Relaxed structures from a DFT study of the reaction Si2H6(g) → Si2H5* + H* (dissociative adsorption) at the two atoms of one dimer (bare Si and bare Si) on clean Ge(001)-2×1, with its top layer of Si

They can include metastable forms and reference structures, such as a clean host or a free molecule. Learned potentials proposed many of the starting structures, and made any amorphous part.

A slab (Ge96H32Si16), relaxed in r2SCAN+rVV10 with the first 64 atoms held:
144
Lattice="16.001 0 0 0 16.001 0 0 0 27.5" pbc="T T F"
H 2 0.829 6
H 6 0.829 6
H 10.001 0.829 6
H 14.001 0.829 6
H 2 3.171 6
H 6 3.171 6
H 10.001 3.171 6
H 14.001 3.171 6
H 2 4.829 6
H 6 4.829 6
H 10.001 4.829 6
H 14.001 4.829 6
H 2 7.171 6
H 6 7.171 6
H 10.001 7.171 6
H 14.001 7.171 6
H 2 8.83 6
H 6 8.83 6
H 10.001 8.83 6
H 14.001 8.83 6
H 2 11.172 6
H 6 11.172 6
H 10.001 11.172 6
H 14.001 11.172 6
H 2 12.83 6
H 6 12.83 6
H 10.001 12.83 6
H 14.001 12.83 6
H 2 15.172 6
H 6 15.172 6
H 10.001 15.172 6
H 14.001 15.172 6
Ge 2 2 7
Ge 6 2 7
Ge 10.001 2 7
Ge 14.001 2 7
Ge 2 6 7
Ge 6 6 7
Ge 10.001 6 7
Ge 14.001 6 7
Ge 2 10.001 7
Ge 6 10.001 7
Ge 10.001 10.001 7
Ge 14.001 10.001 7
Ge 2 14.001 7
Ge 6 14.001 7
Ge 10.001 14.001 7
Ge 14.001 14.001 7
Ge 0 2 8.414
Ge 4 2 8.414
Ge 8.001 2 8.414
Ge 12.001 2 8.414
Ge 0 6 8.414
Ge 4 6 8.414
Ge 8.001 6 8.414
Ge 12.001 6 8.414
Ge 0 10.001 8.414
Ge 4 10.001 8.414
Ge 8.001 10.001 8.414
Ge 12.001 10.001 8.414
Ge 0 14.001 8.414
Ge 4 14.001 8.414
Ge 8.001 14.001 8.414
Ge 12.001 14.001 8.414
Ge 4.013 0 9.826
Ge 7.923 0 9.82
Ge 12.013 0 9.826
Ge 15.924 0 9.821
Ge 4.077 4 9.821
Ge 7.988 4.001 9.826
Ge 12.078 4 9.821
Ge 15.988 4.001 9.826
Ge 4.013 8 9.827
Ge 7.923 8.001 9.82
Ge 12.013 8 9.827
Ge 15.924 8 9.821
Ge 4.077 12.001 9.821
Ge 7.988 12.001 9.826
Ge 12.078 12 9.821
Ge 15.988 12.001 9.826
Ge 1.957 0.001 11.12
Ge 9.957 -0.001 11.121
Ge 2.044 4.002 11.121
Ge 10.044 4 11.12
Ge 1.957 8.001 11.122
Ge 9.956 8.001 11.121
Ge 2.043 12.002 11.121
Ge 10.044 12.003 11.121
Ge 5.965 0 11.354
Ge 13.965 0 11.355
Ge 6.036 4 11.354
Ge 14.037 4 11.355
Ge 5.965 8 11.354
Ge 13.966 8 11.355
Ge 6.036 12.001 11.355
Ge 14.036 12 11.355
Ge 1.999 2.001 12.493
Ge 10.002 2 12.493
Ge 1.998 6.001 12.496
Ge 10.002 6.001 12.495
Ge 2.001 10.002 12.493
Ge 10.001 10.002 12.493
Ge 2.001 14.002 12.495
Ge 10.001 14.001 12.497
Ge 6.001 2 12.834
Ge 14.002 2 12.834
Ge 5.999 6 12.832
Ge 14.002 6 12.834
Ge 6 10.001 12.834
Ge 14.002 10 12.834
Ge 6.001 14.001 12.833
Ge 14 14 12.833
Ge 0.129 1.896 14.139
Ge 8.13 1.893 14.137
Ge 3.871 2.102 14.136
Ge 11.873 2.104 14.138
Ge 3.872 5.895 14.139
Ge 11.875 5.896 14.14
Ge 0.128 6.105 14.141
Ge 8.127 6.101 14.137
Ge 0.13 9.895 14.139
Ge 8.129 9.9 14.137
Ge 3.872 10.104 14.138
Ge 11.873 10.106 14.137
Ge 3.874 13.895 14.14
Ge 11.873 13.896 14.14
Ge 0.127 14.104 14.137
Ge 8.128 14.108 14.141
Si 9.045 3.999 14.848
Si 10.959 0 14.851
Si 1.038 3.999 14.858
Si 2.957 7.999 14.851
Si 10.965 8.001 14.855
Si 1.042 12.001 14.85
Si 9.045 12.002 14.851
Si 2.958 15.998 14.851
Si 0.735 -0.002 15.572
Si 8.737 0.001 15.578
Si 3.263 3.999 15.57
Si 11.266 4 15.575
Si 0.736 8 15.578
Si 8.739 8.001 15.562
Si 3.264 12 15.574
Si 11.267 12.001 15.576

A slab (Ge96H38Si18), relaxed in r2SCAN+rVV10 with the first 64 atoms held:
152
Lattice="16.001 0 0 0 16.001 0 0 0 27.5" pbc="T T F"
H 2 0.829 6
H 6 0.829 6
H 10.001 0.829 6
H 14.001 0.829 6
H 2 3.171 6
H 6 3.171 6
H 10.001 3.171 6
H 14.001 3.171 6
H 2 4.829 6
H 6 4.829 6
H 10.001 4.829 6
H 14.001 4.829 6
H 2 7.171 6
H 6 7.171 6
H 10.001 7.171 6
H 14.001 7.171 6
H 2 8.83 6
H 6 8.83 6
H 10.001 8.83 6
H 14.001 8.83 6
H 2 11.172 6
H 6 11.172 6
H 10.001 11.172 6
H 14.001 11.172 6
H 2 12.83 6
H 6 12.83 6
H 10.001 12.83 6
H 14.001 12.83 6
H 2 15.172 6
H 6 15.172 6
H 10.001 15.172 6
H 14.001 15.172 6
Ge 2 2 7
Ge 6 2 7
Ge 10.001 2 7
Ge 14.001 2 7
Ge 2 6 7
Ge 6 6 7
Ge 10.001 6 7
Ge 14.001 6 7
Ge 2 10.001 7
Ge 6 10.001 7
Ge 10.001 10.001 7
Ge 14.001 10.001 7
Ge 2 14.001 7
Ge 6 14.001 7
Ge 10.001 14.001 7
Ge 14.001 14.001 7
Ge 0 2 8.414
Ge 4 2 8.414
Ge 8.001 2 8.414
Ge 12.001 2 8.414
Ge 0 6 8.414
Ge 4 6 8.414
Ge 8.001 6 8.414
Ge 12.001 6 8.414
Ge 0 10.001 8.414
Ge 4 10.001 8.414
Ge 8.001 10.001 8.414
Ge 12.001 10.001 8.414
Ge 0 14.001 8.414
Ge 4 14.001 8.414
Ge 8.001 14.001 8.414
Ge 12.001 14.001 8.414
Ge 4.014 0 9.827
Ge 7.927 0 9.822
Ge 12.014 0 9.826
Ge 15.924 0 9.821
Ge 4.079 4 9.82
Ge 7.988 4 9.827
Ge 12.073 4.002 9.824
Ge 15.988 4.001 9.827
Ge 4.018 8.001 9.824
Ge 7.924 8 9.816
Ge 12.012 8 9.824
Ge 15.926 8 9.817
Ge 4.076 12 9.822
Ge 7.983 12.002 9.825
Ge 12.071 11.999 9.824
Ge 15.986 12 9.828
Ge 1.957 0 11.121
Ge 9.962 0 11.124
Ge 2.046 4 11.12
Ge 10.039 4.004 11.13
Ge 1.96 8.002 11.113
Ge 9.955 8 11.114
Ge 2.042 12 11.124
Ge 10.033 12.004 11.124
Ge 13.968 8 11.347
Ge 5.967 -0.001 11.355
Ge 13.966 -0.001 11.355
Ge 6.038 4.002 11.355
Ge 14.035 4 11.355
Ge 5.968 8.001 11.352
Ge 6.035 11.997 11.356
Ge 14.033 11.999 11.355
Ge 2.001 2.001 12.496
Ge 10.002 1.999 12.498
Ge 2.011 6.006 12.486
Ge 10 6.006 12.494
Ge 2.001 9.995 12.495
Ge 9.989 10.001 12.479
Ge 2 14.001 12.498
Ge 10.001 14.004 12.5
Ge 6.003 1.999 12.833
Ge 14.001 2 12.835
Ge 6.019 6.003 12.831
Ge 14.004 6.004 12.827
Ge 6.018 9.997 12.835
Ge 13.998 9.994 12.83
Ge 6.004 13.999 12.833
Ge 14 13.999 12.834
Ge 0.128 1.894 14.141
Ge 8.131 1.899 14.138
Ge 3.875 2.103 14.139
Ge 11.875 2.107 14.142
Ge 3.886 5.897 14.13
Ge 11.862 5.919 14.106
Ge 0.138 6.106 14.122
Ge 0.126 9.891 14.139
Ge 8.142 9.87 14.149
Ge 3.882 10.1 14.133
Ge 11.844 10.087 14.085
Ge 3.875 13.893 14.14
Ge 11.875 13.891 14.143
Ge 0.126 14.104 14.141
Ge 8.131 14.099 14.142
Ge 8.14 6.133 14.151
Si 1.044 4 14.845
Si 9.033 4.017 14.829
Si 1.04 11.997 14.849
Si 9.041 11.983 14.835
Si 10.964 -0.001 14.857
Si 2.977 7.997 14.852
Si 2.962 15.999 14.853
Si 11.015 8.005 15.007
Si 11.251 4.023 15.537
Si 11.262 11.973 15.541
Si 0.738 -0.001 15.577
Si 8.742 0 15.565
Si 3.265 4.004 15.567
Si 0.747 7.993 15.57
Si 3.263 11.994 15.57
Si 8.689 8 15.676
H 13.783 9.035 16.358
H 14.297 5.389 16.56
H 11.642 7.947 16.683
Si 13.043 8.202 17.33
Si 13.975 6.11 17.815
H 12.676 8.999 18.527
H 12.999 5.341 18.621
H 15.21 6.351 18.601

A slab (Ge96H38Si18), relaxed in r2SCAN+rVV10 with the first 64 atoms held:
152
Lattice="16.001 0 0 0 16.001 0 0 0 27.5" pbc="T T F"
H 2 0.829 6
H 6 0.829 6
H 10.001 0.829 6
H 14.001 0.829 6
H 2 3.171 6
H 6 3.171 6
H 10.001 3.171 6
H 14.001 3.171 6
H 2 4.829 6
H 6 4.829 6
H 10.001 4.829 6
H 14.001 4.829 6
H 2 7.171 6
H 6 7.171 6
H 10.001 7.171 6
H 14.001 7.171 6
H 2 8.83 6
H 6 8.83 6
H 10.001 8.83 6
H 14.001 8.83 6
H 2 11.172 6
H 6 11.172 6
H 10.001 11.172 6
H 14.001 11.172 6
H 2 12.83 6
H 6 12.83 6
H 10.001 12.83 6
H 14.001 12.83 6
H 2 15.172 6
H 6 15.172 6
H 10.001 15.172 6
H 14.001 15.172 6
Ge 2 2 7
Ge 6 2 7
Ge 10.001 2 7
Ge 14.001 2 7
Ge 2 6 7
Ge 6 6 7
Ge 10.001 6 7
Ge 14.001 6 7
Ge 2 10.001 7
Ge 6 10.001 7
Ge 10.001 10.001 7
Ge 14.001 10.001 7
Ge 2 14.001 7
Ge 6 14.001 7
Ge 10.001 14.001 7
Ge 14.001 14.001 7
Ge 0 2 8.414
Ge 4 2 8.414
Ge 8.001 2 8.414
Ge 12.001 2 8.414
Ge 0 6 8.414
Ge 4 6 8.414
Ge 8.001 6 8.414
Ge 12.001 6 8.414
Ge 0 10.001 8.414
Ge 4 10.001 8.414
Ge 8.001 10.001 8.414
Ge 12.001 10.001 8.414
Ge 0 14.001 8.414
Ge 4 14.001 8.414
Ge 8.001 14.001 8.414
Ge 12.001 14.001 8.414
Ge 4.016 -0.001 9.828
Ge 7.928 0 9.821
Ge 12.017 -0.001 9.826
Ge 15.93 0 9.82
Ge 4.063 4 9.82
Ge 7.981 3.997 9.822
Ge 12.064 4.002 9.828
Ge 15.976 4.002 9.829
Ge 4.012 8 9.824
Ge 7.952 8 9.822
Ge 12.029 7.999 9.824
Ge 15.926 8 9.818
Ge 4.063 12.001 9.819
Ge 7.983 12.005 9.821
Ge 12.066 12 9.826
Ge 15.976 12 9.829
Ge 1.962 -0.001 11.124
Ge 9.96 -0.001 11.122
Ge 2.031 4.002 11.126
Ge 10.023 3.994 11.132
Ge 1.958 8 11.119
Ge 9.987 7.998 11.135
Ge 2.03 12.003 11.124
Ge 10.026 12.01 11.129
Ge 6.026 3.986 11.34
Ge 5.983 7.999 11.33
Ge 6.027 12.014 11.338
Ge 5.97 -0.001 11.356
Ge 13.973 0 11.351
Ge 14.026 4.012 11.364
Ge 13.977 8 11.359
Ge 14.026 11.988 11.364
Ge 2.001 1.999 12.494
Ge 10.004 1.99 12.498
Ge 2.001 6.002 12.495
Ge 10.066 5.994 12.505
Ge 1.997 10.002 12.487
Ge 10.072 10.008 12.492
Ge 2.004 14.001 12.5
Ge 10.005 14.01 12.502
Ge 6.003 1.999 12.838
Ge 14.011 1.999 12.826
Ge 5.981 5.996 12.796
Ge 5.983 10.004 12.791
Ge 6.003 14 12.837
Ge 14.012 14.001 12.826
Ge 14 6.009 12.852
Ge 14.002 9.992 12.852
Ge 0.134 1.9 14.138
Ge 8.132 1.877 14.148
Ge 3.873 2.103 14.137
Ge 11.888 2.094 14.132
Ge 3.863 5.907 14.114
Ge 8.099 5.983 14.115
Ge 0.136 6.13 14.144
Ge 0.137 9.871 14.144
Ge 8.11 10.024 14.091
Ge 3.861 10.093 14.099
Ge 3.877 13.889 14.146
Ge 11.89 13.908 14.136
Ge 0.133 14.096 14.142
Ge 11.87 5.998 14.172
Ge 11.87 10.005 14.165
Ge 8.129 14.127 14.151
Si 9.12 3.945 14.831
Si 1.037 4.019 14.833
Si 9.183 8.005 14.794
Si 1.04 11.98 14.837
Si 9.118 12.059 14.828
Si 10.966 0 14.854
Si 2.964 15.996 14.855
Si 3.013 8.002 14.981
Si 3.259 4.011 15.546
Si 11.32 4.02 15.527
Si 11.363 8.004 15.493
Si 11.319 11.979 15.523
Si 0.744 -0.001 15.564
Si 8.743 0.002 15.595
Si 3.266 11.976 15.554
Si 0.701 7.999 15.655
H 3.695 8.21 16.636
H 6.241 10.224 16.909
H 7.598 8.247 17.294
H 4.752 6.293 17.635
Si 4.53 7.74 17.849
Si 6.467 9.063 17.806
H 3.627 7.979 18.998
H 6.768 9.528 19.181

A slab (Ge96H38Si18), relaxed in r2SCAN+rVV10 with the first 64 atoms held:
152
Lattice="16.001 0 0 0 16.001 0 0 0 27.5" pbc="T T F"
H 2 0.829 6
H 6 0.829 6
H 10.001 0.829 6
H 14.001 0.829 6
H 2 3.171 6
H 6 3.171 6
H 10.001 3.171 6
H 14.001 3.171 6
H 2 4.829 6
H 6 4.829 6
H 10.001 4.829 6
H 14.001 4.829 6
H 2 7.171 6
H 6 7.171 6
H 10.001 7.171 6
H 14.001 7.171 6
H 2 8.83 6
H 6 8.83 6
H 10.001 8.83 6
H 14.001 8.83 6
H 2 11.172 6
H 6 11.172 6
H 10.001 11.172 6
H 14.001 11.172 6
H 2 12.83 6
H 6 12.83 6
H 10.001 12.83 6
H 14.001 12.83 6
H 2 15.172 6
H 6 15.172 6
H 10.001 15.172 6
H 14.001 15.172 6
Ge 2 2 7
Ge 6 2 7
Ge 10.001 2 7
Ge 14.001 2 7
Ge 2 6 7
Ge 6 6 7
Ge 10.001 6 7
Ge 14.001 6 7
Ge 2 10.001 7
Ge 6 10.001 7
Ge 10.001 10.001 7
Ge 14.001 10.001 7
Ge 2 14.001 7
Ge 6 14.001 7
Ge 10.001 14.001 7
Ge 14.001 14.001 7
Ge 0 2 8.414
Ge 4 2 8.414
Ge 8.001 2 8.414
Ge 12.001 2 8.414
Ge 0 6 8.414
Ge 4 6 8.414
Ge 8.001 6 8.414
Ge 12.001 6 8.414
Ge 0 10.001 8.414
Ge 4 10.001 8.414
Ge 8.001 10.001 8.414
Ge 12.001 10.001 8.414
Ge 0 14.001 8.414
Ge 4 14.001 8.414
Ge 8.001 14.001 8.414
Ge 12.001 14.001 8.414
Ge 4.016 0 9.827
Ge 7.928 -0.001 9.823
Ge 12.015 -0.001 9.826
Ge 15.925 0 9.821
Ge 4.079 4.001 9.821
Ge 7.989 4.001 9.828
Ge 12.074 4.002 9.825
Ge 15.989 4.001 9.827
Ge 4.015 8 9.826
Ge 7.922 7.999 9.816
Ge 12.012 8 9.824
Ge 15.926 8 9.817
Ge 4.076 12 9.821
Ge 7.982 12.003 9.823
Ge 12.072 11.999 9.823
Ge 15.987 12.001 9.826
Ge 1.958 0 11.121
Ge 9.963 0 11.126
Ge 2.045 4.001 11.122
Ge 10.04 4.005 11.132
Ge 1.957 7.999 11.119
Ge 9.954 7.998 11.114
Ge 2.042 12 11.122
Ge 10.032 12.007 11.119
Ge 13.969 7.998 11.346
Ge 5.969 0 11.356
Ge 13.967 0 11.354
Ge 6.038 4.002 11.356
Ge 14.036 4.001 11.355
Ge 5.967 8 11.353
Ge 6.034 11.999 11.354
Ge 14.035 11.998 11.354
Ge 2.002 2 12.494
Ge 10.002 1.999 12.498
Ge 2.005 6.003 12.497
Ge 10.001 6.006 12.5
Ge 2.002 9.998 12.494
Ge 9.985 10.004 12.47
Ge 2.002 14.001 12.496
Ge 10.004 14.002 12.502
Ge 6.005 2.001 12.834
Ge 14.003 2 12.834
Ge 6.019 6.003 12.834
Ge 14.006 6.004 12.829
Ge 6.014 9.999 12.832
Ge 14.002 9.993 12.826
Ge 6.004 13.999 12.833
Ge 14.003 13.999 12.831
Ge 0.13 1.895 14.139
Ge 8.134 1.902 14.14
Ge 3.876 2.104 14.138
Ge 11.876 2.105 14.14
Ge 3.886 5.896 14.136
Ge 11.867 5.913 14.111
Ge 0.13 6.107 14.14
Ge 0.128 9.891 14.139
Ge 8.139 9.872 14.142
Ge 3.88 10.101 14.132
Ge 11.842 10.082 14.067
Ge 3.876 13.894 14.14
Ge 11.88 13.89 14.144
Ge 0.129 14.105 14.139
Ge 8.132 14.099 14.143
Ge 8.139 6.133 14.155
Si 1.043 4.001 14.85
Si 9.042 4.019 14.835
Si 1.041 11.998 14.847
Si 9.038 11.982 14.833
Si 2.963 -0.001 14.851
Si 2.973 7.998 14.85
Si 10.966 15.997 14.855
Si 11.017 8.002 14.997
Si 11.261 4.018 15.543
Si 11.265 11.964 15.532
Si 0.739 -0.001 15.575
Si 8.745 0 15.565
Si 3.266 4.002 15.57
Si 0.749 8 15.578
Si 3.263 11.995 15.569
Si 8.693 8.007 15.667
H 13.738 9.182 16.446
H 11.624 7.993 16.659
Si 12.822 8.604 17.454
H 13.416 7.382 18.048
H 10.42 10.296 18.618
H 12.586 11.38 18.946
Si 11.842 10.101 18.975
H 11.941 9.483 20.322
